Relaxed crystal structures

SrCO (I4mm), relaxed in r2SCAN:
{"group": "I4mm", "cell": {"a": 3.896, "c": 6.424}, "sites": [["Sr", "2a", 0, 0, 0], ["C", "2a", 0, 0, 0.4031], ["O", "2a", 0, 0, 0.6055]]}
